Relaxed structures from a DFT study of an adlayer of CH3O on Si-terminated TaSi2(10-12)

They can include metastable forms and reference structures, such as a clean host or a free molecule. Learned potentials proposed many of the starting structures, and made any amorphous part.

A slab (C6H18O6Si60Ta27), relaxed in rev-vdW-DF2 with the first 45 atoms held:
117
Lattice="14.3049 0 0 -4.6427 10.6756 0 0 0 25" pbc="T T F"
Si 10.787 1.638 6
Si 6.519 2.264 6.038
Si -0.298 5.197 6
Si 9.74 5.822 6.038
Si 2.923 8.755 6
Si -1.344 9.381 6.038
Si 13.721 0.529 6.488
Si 2.636 4.087 6.488
Si 5.857 7.646 6.488
Ta 8.317 0.564 6.88
Si 4.068 1.101 6.86
Ta 11.538 4.123 6.88
Si 7.289 4.66 6.86
Ta 0.454 7.681 6.88
Si 10.509 8.218 6.86
Ta 0.257 3.004 7.31
Ta 3.478 6.563 7.31
Ta 6.698 10.121 7.31
Ta 1.67 0.107 7.74
Ta 4.891 3.665 7.74
Ta 8.112 7.224 7.74
Si 9.069 3.049 7.759
Si -2.015 6.607 7.759
Si 1.205 10.166 7.759
Si 12.182 1.921 8.132
Si 1.098 5.48 8.132
Si 4.319 9.038 8.132
Si 6.761 2.045 8.581
Si 2.493 2.671 8.62
Si 9.981 5.604 8.581
Si 5.714 6.229 8.62
Si -1.103 9.162 8.581
Si 8.935 9.788 8.62
Si 9.695 0.936 9.069
Si -1.389 4.494 9.069
Si 1.831 8.053 9.069
Si 0.042 1.508 9.442
Si 3.263 5.067 9.442
Si 6.483 8.625 9.442
Ta 4.291 0.971 9.461
Ta 7.512 4.53 9.461
Ta 10.733 8.088 9.461
Ta 10.536 3.411 9.891
Ta -0.548 6.97 9.891
Ta 2.672 10.528 9.891
Ta 11.944 0.519 10.293
Si 5.056 3.452 10.31
Ta 0.86 4.077 10.293
Si 8.277 7.01 10.31
Ta 4.08 7.636 10.293
Si -2.807 10.569 10.31
Si 8.181 2.319 10.697
Si 11.402 5.878 10.697
Si 0.318 9.436 10.697
Si 2.687 2.463 11.226
Si 12.77 3.087 11.164
Si 5.908 6.022 11.226
Si 1.685 6.646 11.164
Si 9.128 9.58 11.226
Si 4.906 10.204 11.164
Si 5.657 1.374 11.735
Si 8.878 4.933 11.735
Si -2.207 8.491 11.735
Ta 0.264 1.432 11.993
Ta 3.485 4.99 11.993
Ta 6.706 8.549 11.993
Si 10.39 1.891 12.142
Si -0.695 5.449 12.142
Si 2.526 9.008 12.142
Ta 3.309 0.264 12.406
Ta 6.529 3.823 12.406
Ta 9.75 7.381 12.406
Ta 7.911 0.854 12.85
Ta 11.131 4.412 12.85
Ta 0.047 7.971 12.85
Si 12.179 0.239 12.936
Si 1.095 3.797 12.936
Si 4.315 7.356 12.936
Si 4.182 2.823 13.159
Si 7.402 6.381 13.159
Si -3.682 9.94 13.159
Si 8.819 3.146 13.493
Si -2.265 6.705 13.493
Si 0.956 10.264 13.493
Si 12.752 2.544 13.573
Si 1.668 6.103 13.573
Si 4.889 9.661 13.573
O 3.578 1.631 14.282
O 6.799 5.189 14.282
O 10.02 8.748 14.282
O 6.547 0.488 14.646
O 9.768 4.046 14.647
O -1.316 7.605 14.647
H 1.774 2.086 15.231
H 4.995 5.646 15.232
H 8.215 9.203 15.232
C 2.815 1.825 15.48
C 6.036 5.383 15.48
C 9.257 8.942 15.48
C 6.875 0.07 15.978
H 2.837 0.88 16.045
H 10.613 2.655 15.964
C 10.096 3.628 15.978
H 6.057 4.439 16.044
H -0.472 6.213 15.964
C -0.988 7.186 15.978
H 9.279 7.997 16.045
H 2.748 9.772 15.965
H 3.271 2.631 16.077
H 6.493 6.189 16.077
H 9.712 9.748 16.077
H 7.543 0.829 16.41
H 10.764 4.387 16.41
H -0.32 7.945 16.41
H 9.171 3.556 16.572
H -1.914 7.114 16.572
H 1.307 10.675 16.572

A slab (C6H18O6Si60Ta27), relaxed in rev-vdW-DF2 with the first 45 atoms held:
117
Lattice="14.3049 0 0 -4.6427 10.6756 0 0 0 25" pbc="T T F"
Si 10.787 1.638 6
Si 6.519 2.264 6.038
Si -0.298 5.197 6
Si 9.74 5.822 6.038
Si 2.923 8.755 6
Si -1.344 9.381 6.038
Si 13.721 0.529 6.488
Si 2.636 4.087 6.488
Si 5.857 7.646 6.488
Ta 8.317 0.564 6.88
Si 4.068 1.101 6.86
Ta 11.538 4.123 6.88
Si 7.289 4.66 6.86
Ta 0.454 7.681 6.88
Si 10.509 8.218 6.86
Ta 0.257 3.004 7.31
Ta 3.478 6.563 7.31
Ta 6.698 10.121 7.31
Ta 1.67 0.107 7.74
Ta 4.891 3.665 7.74
Ta 8.112 7.224 7.74
Si 9.069 3.049 7.759
Si -2.015 6.607 7.759
Si 1.205 10.166 7.759
Si 12.182 1.921 8.132
Si 1.098 5.48 8.132
Si 4.319 9.038 8.132
Si 6.761 2.045 8.581
Si 2.493 2.671 8.62
Si 9.981 5.604 8.581
Si 5.714 6.229 8.62
Si -1.103 9.162 8.581
Si 8.935 9.788 8.62
Si 9.695 0.936 9.069
Si -1.389 4.494 9.069
Si 1.831 8.053 9.069
Si 0.042 1.508 9.442
Si 3.263 5.067 9.442
Si 6.483 8.625 9.442
Ta 4.291 0.971 9.461
Ta 7.512 4.53 9.461
Ta 10.733 8.088 9.461
Ta 10.536 3.411 9.891
Ta -0.548 6.97 9.891
Ta 2.672 10.528 9.891
Ta 11.952 0.529 10.295
Si 5.052 3.445 10.302
Ta 0.863 4.071 10.287
Si 8.273 7.01 10.313
Ta 4.082 7.639 10.293
Si -2.812 10.572 10.305
Si 8.179 2.318 10.695
Si 11.395 5.877 10.691
Si 0.319 9.435 10.703
Si 12.782 3.076 11.141
Si 1.694 6.631 11.149
Si 2.711 2.479 11.234
Si 5.904 6.023 11.23
Si 9.116 9.573 11.247
Si 4.904 10.201 11.162
Si 5.651 1.389 11.712
Si 8.872 4.924 11.748
Si -2.21 8.474 11.735
Ta 0.268 1.423 12.005
Ta 3.501 4.963 12.015
Ta 6.697 8.544 11.999
Si -0.685 5.439 12.134
Si 10.388 1.866 12.169
Si 2.505 9.029 12.187
Ta 3.315 0.27 12.377
Ta 6.505 3.818 12.405
Ta 9.758 7.365 12.412
Ta 11.154 4.386 12.813
Si 12.213 0.334 12.917
Ta 7.893 0.859 12.86
Si 1.113 3.845 12.916
Si 4.306 7.4 12.919
Ta 0.046 7.973 12.855
Si -3.66 9.923 13.15
Si 7.401 6.372 13.156
Si 4.088 2.694 13.262
Si 8.819 3.155 13.492
Si -2.252 6.674 13.489
Si 1.764 6.214 13.553
Si 4.984 9.767 13.579
Si 0.881 10.322 13.55
Si 13.025 2.812 13.76
O 6.775 5.2 14.288
O 10.034 8.728 14.266
O 9.797 4.012 14.645
O -1.306 7.58 14.642
O 6.628 0.41 14.66
H 4.959 5.684 15.205
H 8.275 9.27 15.255
O -0.98 2.62 15.407
H 0.52 1.159 15.507
C 6 5.444 15.471
C 9.282 8.881 15.477
H 5.868 2.078 15.653
H 1.052 2.825 15.841
C 6.37 1.123 15.875
H 10.573 2.486 15.862
C 10.161 3.503 15.941
H -0.513 6.114 15.915
H 9.201 7.887 15.943
C 0.219 2.111 15.977
H 6.444 6.281 16.032
C -0.959 7.121 15.96
H 6.024 4.529 16.082
H 9.812 9.569 16.153
H 7.339 1.308 16.362
H 10.933 4.168 16.353
H -0.228 7.828 16.376
H 5.729 0.509 16.526
H 9.269 3.505 16.588
H -1.867 7.103 16.583
H 0.049 1.952 17.053

A slab (C6H18O6Si60Ta27), relaxed in rev-vdW-DF2 with the first 45 atoms held:
117
Lattice="14.3049 0 0 -4.6427 10.6756 0 0 0 25" pbc="T T F"
Si 10.787 1.638 6
Si 6.519 2.264 6.038
Si -0.298 5.197 6
Si 9.74 5.822 6.038
Si 2.923 8.755 6
Si -1.344 9.381 6.038
Si 13.721 0.529 6.488
Si 2.636 4.087 6.488
Si 5.857 7.646 6.488
Ta 8.317 0.564 6.88
Si 4.068 1.101 6.86
Ta 11.538 4.123 6.88
Si 7.289 4.66 6.86
Ta 0.454 7.681 6.88
Si 10.509 8.218 6.86
Ta 0.257 3.004 7.31
Ta 3.478 6.563 7.31
Ta 6.698 10.121 7.31
Ta 1.67 0.107 7.74
Ta 4.891 3.665 7.74
Ta 8.112 7.224 7.74
Si 9.069 3.049 7.759
Si -2.015 6.607 7.759
Si 1.205 10.166 7.759
Si 12.182 1.921 8.132
Si 1.098 5.48 8.132
Si 4.319 9.038 8.132
Si 6.761 2.045 8.581
Si 2.493 2.671 8.62
Si 9.981 5.604 8.581
Si 5.714 6.229 8.62
Si -1.103 9.162 8.581
Si 8.935 9.788 8.62
Si 9.695 0.936 9.069
Si -1.389 4.494 9.069
Si 1.831 8.053 9.069
Si 0.042 1.508 9.442
Si 3.263 5.067 9.442
Si 6.483 8.625 9.442
Ta 4.291 0.971 9.461
Ta 7.512 4.53 9.461
Ta 10.733 8.088 9.461
Ta 10.536 3.411 9.891
Ta -0.548 6.97 9.891
Ta 2.672 10.528 9.891
Ta 11.945 0.519 10.293
Si 5.045 3.447 10.303
Ta 0.861 4.082 10.296
Si 8.28 7.011 10.313
Ta 4.083 7.633 10.29
Si -2.814 10.57 10.303
Si 8.175 2.318 10.698
Si 11.406 5.873 10.696
Si 0.309 9.441 10.696
Si 2.708 2.484 11.247
Si 12.773 3.081 11.155
Si 5.902 6.023 11.234
Si 1.7 6.632 11.152
Si 9.125 9.579 11.239
Si 4.901 10.195 11.161
Si 5.653 1.387 11.724
Si 8.867 4.926 11.738
Si -2.199 8.481 11.744
Ta 0.277 1.428 12.005
Ta 3.5 4.965 12.004
Ta 6.703 8.546 12.002
Si -0.683 5.435 12.15
Si 10.387 1.89 12.157
Si 2.492 9.019 12.161
Ta 3.312 0.27 12.372
Ta 6.503 3.82 12.397
Ta 9.758 7.372 12.413
Ta 0.079 7.953 12.816
Si 12.184 0.26 12.931
Ta 7.9 0.847 12.857
Si 1.135 3.871 12.915
Ta 11.124 4.415 12.851
Si 4.268 7.374 12.92
Si -3.663 9.926 13.148
Si 7.402 6.376 13.161
Si 4.109 2.691 13.26
Si 8.797 3.146 13.498
Si -2.24 6.709 13.49
Si 0.884 10.301 13.542
Si 12.82 2.618 13.564
Si 4.92 9.701 13.565
Si 1.821 6.226 13.76
O 6.778 5.197 14.284
O 10.032 8.747 14.276
O 6.579 0.476 14.646
O 9.758 4.059 14.632
O -1.281 7.581 14.644
H 5.017 5.856 15.21
H 8.238 9.189 15.247
O 2.069 5.991 15.412
H 3.103 4.166 15.54
C 5.999 5.428 15.469
C 9.286 8.945 15.485
C 6.919 0.045 15.972
H 10.606 2.702 15.982
C 10.084 3.672 15.974
H 5.858 4.458 15.967
H -0.585 6.126 15.986
C -0.979 7.154 15.982
H 2.711 9.708 15.95
C 2.341 4.762 16.074
H 6.546 6.119 16.13
H 9.328 8.008 16.06
H 9.741 9.763 16.063
H 1.426 4.148 16.15
H 7.659 0.752 16.372
H 10.745 4.445 16.392
H -0.212 7.831 16.381
H 6.01 0.053 16.594
H 9.157 3.607 16.566
H -1.895 7.214 16.59
H 2.704 4.991 17.088

A slab (C6H18O6Si60Ta27), relaxed in rev-vdW-DF2 with the first 45 atoms held:
117
Lattice="14.3049 0 0 -4.6427 10.6756 0 0 0 25" pbc="T T F"
Si 10.787 1.638 6
Si 6.519 2.264 6.038
Si -0.298 5.197 6
Si 9.74 5.822 6.038
Si 2.923 8.755 6
Si -1.344 9.381 6.038
Si 13.721 0.529 6.488
Si 2.636 4.087 6.488
Si 5.857 7.646 6.488
Ta 8.317 0.564 6.88
Si 4.068 1.101 6.86
Ta 11.538 4.123 6.88
Si 7.289 4.66 6.86
Ta 0.454 7.681 6.88
Si 10.509 8.218 6.86
Ta 0.257 3.004 7.31
Ta 3.478 6.563 7.31
Ta 6.698 10.121 7.31
Ta 1.67 0.107 7.74
Ta 4.891 3.665 7.74
Ta 8.112 7.224 7.74
Si 9.069 3.049 7.759
Si -2.015 6.607 7.759
Si 1.205 10.166 7.759
Si 12.182 1.921 8.132
Si 1.098 5.48 8.132
Si 4.319 9.038 8.132
Si 6.761 2.045 8.581
Si 2.493 2.671 8.62
Si 9.981 5.604 8.581
Si 5.714 6.229 8.62
Si -1.103 9.162 8.581
Si 8.935 9.788 8.62
Si 9.695 0.936 9.069
Si -1.389 4.494 9.069
Si 1.831 8.053 9.069
Si 0.042 1.508 9.442
Si 3.263 5.067 9.442
Si 6.483 8.625 9.442
Ta 4.291 0.971 9.461
Ta 7.512 4.53 9.461
Ta 10.733 8.088 9.461
Ta 10.536 3.411 9.891
Ta -0.548 6.97 9.891
Ta 2.672 10.528 9.891
Ta 11.94 0.519 10.296
Si 5.059 3.456 10.31
Ta 0.858 4.075 10.292
Si 8.263 7.007 10.284
Ta 4.08 7.635 10.294
Si -2.804 10.579 10.305
Si 8.182 2.315 10.698
Si 11.409 5.869 10.696
Si 0.316 9.435 10.693
Si 12.771 3.078 11.149
Si 2.696 2.473 11.222
Si 5.899 6.019 11.245
Si 1.677 6.641 11.17
Si 4.917 10.194 11.159
Si 9.124 9.616 11.273
Si 5.655 1.376 11.735
Si 8.881 4.912 11.723
Si -2.185 8.484 11.696
Ta 0.293 1.433 11.98
Ta 3.477 4.988 12.003
Ta 6.732 8.54 12.012
Si 10.403 1.885 12.147
Si 2.526 9.005 12.144
Si -0.727 5.471 12.171
Ta 9.746 7.37 12.316
Ta 3.295 0.275 12.389
Ta 6.536 3.812 12.407
Ta 7.913 0.847 12.849
Si 12.23 0.264 12.944
Si 1.078 3.811 12.924
Ta 11.138 4.418 12.854
Si 4.316 7.353 12.94
Ta 0.032 7.973 12.858
Si 7.436 6.362 13.14
Si 4.185 2.82 13.165
Si -3.714 9.876 13.294
Si 8.829 3.139 13.491
Si -2.377 6.771 13.546
Si 0.946 10.269 13.482
Si 12.839 2.625 13.55
Si 1.666 6.123 13.58
Si 4.905 9.669 13.568
O 3.566 1.621 14.27
O 6.831 5.185 14.273
O 6.541 0.49 14.633
O 9.775 4.052 14.638
O -1.322 7.66 14.616
O -3.862 9.929 14.975
H 1.802 2.205 15.231
H 5.038 5.627 15.248
C 2.804 1.816 15.474
C 6.089 5.391 15.483
H 9.727 8.036 15.522
H 8.544 9.371 15.638
C 9.607 9.107 15.778
C 6.857 0.084 15.972
H 2.698 0.839 15.963
H 10.638 2.7 15.984
C 10.101 3.661 15.979
C -1.051 7.422 16.001
H 2.718 9.78 15.972
H 3.338 2.526 16.125
H 6.139 4.46 16.068
H 6.54 6.218 16.052
H -0.48 6.488 16.125
H 7.532 0.84 16.398
H 10.748 4.442 16.404
H -0.454 8.268 16.372
H 5.928 0.032 16.562
H 9.173 3.579 16.567
H -2.002 7.365 16.552
H 9.885 9.265 16.832

A slab (C8H24O8Si60Ta27), relaxed in rev-vdW-DF2 with the first 45 atoms held:
127
Lattice="14.3049 0 0 -4.6427 10.6756 0 0 0 25" pbc="T T F"
Si 10.787 1.638 6
Si 6.519 2.264 6.038
Si -0.298 5.197 6
Si 9.74 5.822 6.038
Si 2.923 8.755 6
Si -1.344 9.381 6.038
Si 13.721 0.529 6.488
Si 2.636 4.087 6.488
Si 5.857 7.646 6.488
Ta 8.317 0.564 6.88
Si 4.068 1.101 6.86
Ta 11.538 4.123 6.88
Si 7.289 4.66 6.86
Ta 0.454 7.681 6.88
Si 10.509 8.218 6.86
Ta 0.257 3.004 7.31
Ta 3.478 6.563 7.31
Ta 6.698 10.121 7.31
Ta 1.67 0.107 7.74
Ta 4.891 3.665 7.74
Ta 8.112 7.224 7.74
Si 9.069 3.049 7.759
Si -2.015 6.607 7.759
Si 1.205 10.166 7.759
Si 12.182 1.921 8.132
Si 1.098 5.48 8.132
Si 4.319 9.038 8.132
Si 6.761 2.045 8.581
Si 2.493 2.671 8.62
Si 9.981 5.604 8.581
Si 5.714 6.229 8.62
Si -1.103 9.162 8.581
Si 8.935 9.788 8.62
Si 9.695 0.936 9.069
Si -1.389 4.494 9.069
Si 1.831 8.053 9.069
Si 0.042 1.508 9.442
Si 3.263 5.067 9.442
Si 6.483 8.625 9.442
Ta 4.291 0.971 9.461
Ta 7.512 4.53 9.461
Ta 10.733 8.088 9.461
Ta 10.536 3.411 9.891
Ta -0.548 6.97 9.891
Ta 2.672 10.528 9.891
Ta 11.951 0.528 10.294
Si 5.057 3.455 10.321
Ta 0.87 4.083 10.289
Si 8.277 7.009 10.311
Ta 4.086 7.635 10.284
Si -2.813 10.569 10.32
Si 8.184 2.316 10.7
Si 11.4 5.88 10.684
Si 0.31 9.441 10.692
Si 12.778 3.085 11.137
Si 1.695 6.646 11.142
Si 2.681 2.46 11.25
Si 5.904 6.02 11.237
Si 9.123 9.578 11.241
Si 4.909 10.206 11.154
Si 5.656 1.37 11.739
Si 8.88 4.922 11.738
Si -2.202 8.487 11.745
Ta 0.247 1.425 12.001
Ta 3.473 4.987 11.996
Ta 6.701 8.543 11.998
Si -0.693 5.43 12.141
Si 2.532 8.999 12.139
Si 10.401 1.873 12.173
Ta 3.317 0.257 12.42
Ta 6.529 3.818 12.43
Ta 9.765 7.37 12.405
Ta 11.153 4.4 12.806
Ta 0.073 7.945 12.814
Si 12.209 0.337 12.919
Ta 7.91 0.852 12.856
Si 1.095 3.896 12.905
Si 4.297 7.39 12.914
Si 7.421 6.376 13.146
Si 4.188 2.825 13.17
Si -3.68 9.928 13.166
Si 8.838 3.153 13.497
Si -2.235 6.689 13.485
Si 0.965 10.233 13.488
Si 4.991 9.764 13.561
Si 13.029 2.84 13.751
Si 1.845 6.275 13.753
O 3.432 1.672 14.253
O 6.822 5.214 14.297
O 10.023 8.698 14.26
O 9.804 4.026 14.648
O 6.571 0.425 14.673
O -1.285 7.549 14.659
H 5.098 5.922 15.25
H 8.294 9.216 15.31
H 0.635 1.424 15.407
O -1.045 2.677 15.414
O 2.079 6.063 15.416
H 3.311 4.376 15.539
C 6.077 5.477 15.492
C 9.292 8.781 15.487
C 3.664 1.442 15.648
H 2.758 9.491 15.739
H 3.491 0.374 15.852
H 4.701 1.702 15.915
H 10.58 2.542 15.912
H -0.663 5.964 15.891
H 9.184 7.758 15.877
C 2.346 10.497 15.913
C 10.144 3.552 15.96
H 5.93 4.519 16.013
C -0.967 7.02 15.959
C -0.189 1.754 16.067
H 1.616 4.138 16.059
C 2.458 4.855 16.052
H 6.649 6.168 16.133
H 2.961 2.048 16.238
H 9.854 9.397 16.206
H 7.765 0.466 16.35
H 13.543 0.866 16.383
H 10.891 4.239 16.379
H -0.131 7.606 16.364
H 9.235 3.545 16.584
H -1.854 7.114 16.606
H 1.479 10.431 16.59
H 0.235 2.235 16.964
H 2.744 5.083 17.092

A slab (C8H24O8Si60Ta27), relaxed in rev-vdW-DF2 with the first 45 atoms held:
127
Lattice="14.3049 0 0 -4.6427 10.6756 0 0 0 25" pbc="T T F"
Si 10.787 1.638 6
Si 6.519 2.264 6.038
Si -0.298 5.197 6
Si 9.74 5.822 6.038
Si 2.923 8.755 6
Si -1.344 9.381 6.038
Si 13.721 0.529 6.488
Si 2.636 4.087 6.488
Si 5.857 7.646 6.488
Ta 8.317 0.564 6.88
Si 4.068 1.101 6.86
Ta 11.538 4.123 6.88
Si 7.289 4.66 6.86
Ta 0.454 7.681 6.88
Si 10.509 8.218 6.86
Ta 0.257 3.004 7.31
Ta 3.478 6.563 7.31
Ta 6.698 10.121 7.31
Ta 1.67 0.107 7.74
Ta 4.891 3.665 7.74
Ta 8.112 7.224 7.74
Si 9.069 3.049 7.759
Si -2.015 6.607 7.759
Si 1.205 10.166 7.759
Si 12.182 1.921 8.132
Si 1.098 5.48 8.132
Si 4.319 9.038 8.132
Si 6.761 2.045 8.581
Si 2.493 2.671 8.62
Si 9.981 5.604 8.581
Si 5.714 6.229 8.62
Si -1.103 9.162 8.581
Si 8.935 9.788 8.62
Si 9.695 0.936 9.069
Si -1.389 4.494 9.069
Si 1.831 8.053 9.069
Si 0.042 1.508 9.442
Si 3.263 5.067 9.442
Si 6.483 8.625 9.442
Ta 4.291 0.971 9.461
Ta 7.512 4.53 9.461
Ta 10.733 8.088 9.461
Ta 10.536 3.411 9.891
Ta -0.548 6.97 9.891
Ta 2.672 10.528 9.891
Ta 11.953 0.525 10.289
Si 5.046 3.445 10.312
Ta 0.868 4.081 10.29
Si 8.274 7.006 10.317
Ta 4.09 7.647 10.295
Si -2.816 10.573 10.312
Si 8.174 2.319 10.699
Si 11.4 5.875 10.685
Si 0.311 9.44 10.695
Si 12.78 3.078 11.14
Si 5.894 6.017 11.242
Si 1.703 6.639 11.151
Si 4.912 10.21 11.155
Si 2.7 2.482 11.258
Si 9.117 9.574 11.251
Si 5.658 1.382 11.734
Si 8.869 4.911 11.751
Si -2.206 8.479 11.751
Ta 0.26 1.42 12.011
Ta 3.492 4.962 12.013
Ta 6.691 8.54 11.994
Si -0.684 5.433 12.137
Si 10.385 1.872 12.165
Si 2.492 9.007 12.172
Ta 3.31 0.265 12.385
Ta 6.512 3.814 12.415
Ta 9.767 7.359 12.409
Ta 7.921 0.825 12.831
Ta 11.152 4.396 12.81
Ta 0.076 7.952 12.814
Si 12.191 0.334 12.909
Si 1.116 3.92 12.909
Si 4.304 7.463 12.906
Si 7.406 6.368 13.147
Si -3.675 9.919 13.161
Si 4.111 2.689 13.259
Si 8.827 3.117 13.522
Si -2.226 6.681 13.486
Si 0.9 10.3 13.538
Si 5.095 9.819 13.742
Si -1.247 2.868 13.758
Si 1.906 6.33 13.763
O 6.783 5.204 14.284
O 10.028 8.688 14.252
O 9.81 4.033 14.62
O 6.594 0.436 14.657
O -1.275 7.546 14.653
H 4.997 5.865 15.159
H 8.242 9.064 15.268
O -0.984 2.665 15.413
C 5.981 5.463 15.449
O 2.151 6.108 15.413
O 5.529 9.476 15.352
H 1.037 2.113 15.495
H 2.959 4.17 15.509
C 9.272 8.728 15.469
H -0.132 0.831 15.912
H -0.648 5.965 15.888
H 9.249 7.704 15.873
H 2.817 9.694 15.938
H 11.526 0.274 15.961
C 0.072 1.911 15.994
C 10.107 3.805 16.003
H 5.85 4.509 15.979
C -0.94 7.026 15.954
C 2.25 10.637 15.979
H 10.882 3.032 16.108
C 2.426 4.914 16.131
H 6.5 6.193 16.09
H 9.808 0.69 16.191
H 9.768 9.397 16.188
C 5.892 10.534 16.229
H -0.094 7.608 16.341
H 10.485 4.751 16.42
H 7.493 0.734 16.48
H 9.186 3.506 16.529
H 1.485 4.461 16.486
H 1.307 10.486 16.528
H -1.816 7.133 16.613
H 3.05 5.165 17.004
H 0.146 2.181 17.059
H 5.933 10.137 17.255

A slab (C8H24O8Si60Ta27), relaxed in rev-vdW-DF2 with the first 45 atoms held:
127
Lattice="14.3049 0 0 -4.6427 10.6756 0 0 0 25" pbc="T T F"
Si 10.787 1.638 6
Si 6.519 2.264 6.038
Si -0.298 5.197 6
Si 9.74 5.822 6.038
Si 2.923 8.755 6
Si -1.344 9.381 6.038
Si 13.721 0.529 6.488
Si 2.636 4.087 6.488
Si 5.857 7.646 6.488
Ta 8.317 0.564 6.88
Si 4.068 1.101 6.86
Ta 11.538 4.123 6.88
Si 7.289 4.66 6.86
Ta 0.454 7.681 6.88
Si 10.509 8.218 6.86
Ta 0.257 3.004 7.31
Ta 3.478 6.563 7.31
Ta 6.698 10.121 7.31
Ta 1.67 0.107 7.74
Ta 4.891 3.665 7.74
Ta 8.112 7.224 7.74
Si 9.069 3.049 7.759
Si -2.015 6.607 7.759
Si 1.205 10.166 7.759
Si 12.182 1.921 8.132
Si 1.098 5.48 8.132
Si 4.319 9.038 8.132
Si 6.761 2.045 8.581
Si 2.493 2.671 8.62
Si 9.981 5.604 8.581
Si 5.714 6.229 8.62
Si -1.103 9.162 8.581
Si 8.935 9.788 8.62
Si 9.695 0.936 9.069
Si -1.389 4.494 9.069
Si 1.831 8.053 9.069
Si 0.042 1.508 9.442
Si 3.263 5.067 9.442
Si 6.483 8.625 9.442
Ta 4.291 0.971 9.461
Ta 7.512 4.53 9.461
Ta 10.733 8.088 9.461
Ta 10.536 3.411 9.891
Ta -0.548 6.97 9.891
Ta 2.672 10.528 9.891
Ta 11.953 0.526 10.285
Si 5.059 3.453 10.32
Ta 0.865 4.077 10.284
Si 8.275 7.006 10.319
Ta 4.087 7.649 10.298
Si -2.806 10.569 10.314
Si 8.18 2.325 10.696
Si 11.393 5.878 10.696
Si 0.319 9.434 10.694
Si 12.78 3.091 11.147
Si 4.916 10.211 11.146
Si 2.687 2.467 11.233
Si 5.901 6.018 11.236
Si 1.687 6.645 11.159
Si 9.12 9.576 11.236
Si 5.662 1.375 11.745
Si -2.212 8.484 11.738
Si 8.883 4.919 11.753
Ta 0.254 1.424 11.99
Ta 3.48 4.988 12.001
Ta 6.698 8.547 11.987
Si -0.695 5.443 12.139
Si 10.382 1.875 12.154
Si 2.524 8.991 12.154
Ta 3.311 0.264 12.413
Ta 6.54 3.819 12.429
Ta 9.753 7.375 12.42
Ta 7.93 0.828 12.812
Ta 11.158 4.385 12.827
Ta 0.038 7.973 12.85
Si 12.165 0.307 12.896
Si 1.064 3.819 12.919
Si 4.333 7.448 12.919
Si 7.401 6.38 13.147
Si 4.179 2.819 13.164
Si -3.685 9.935 13.154
Si 8.839 3.12 13.515
Si -2.263 6.674 13.505
Si 0.971 10.267 13.486
Si 1.718 6.164 13.569
Si 12.892 2.616 13.738
Si 5.073 9.791 13.742
O 3.56 1.629 14.281
O 6.789 5.218 14.297
O 10.003 8.768 14.289
O 6.566 0.455 14.649
O -1.315 7.612 14.629
O 9.881 3.882 14.68
H 1.709 2.005 15.182
H 4.932 5.643 15.156
H 8.12 8.974 15.172
O 13.262 2.241 15.357
C 9.186 9.012 15.448
O 5.496 9.515 15.367
C 2.76 1.821 15.458
C 5.977 5.468 15.456
H 9.206 5.638 15.579
C 9.552 4.628 15.853
H 9.425 10.001 15.868
C 6.861 0.009 15.98
H 11.514 0.274 16.025
H 9.818 0.818 16.008
H 3.154 2.674 16.033
H -1.633 4.13 16.045
H 6.358 6.355 15.988
C -1.003 7.316 15.994
H 2.822 9.763 15.961
H 2.828 0.901 16.059
H 6.036 4.578 16.102
H -0.348 6.433 16.057
H 9.409 8.224 16.186
C 5.83 10.622 16.201
C -1.075 3.233 16.371
H 8.764 4.103 16.416
H -0.477 8.188 16.411
H 7.428 0.808 16.479
H 10.46 4.706 16.47
H 1.274 10.506 16.519
H -0.047 3.545 16.631
H -1.937 7.138 16.551
H 12.748 2.816 17.271
H 5.718 10.31 17.252
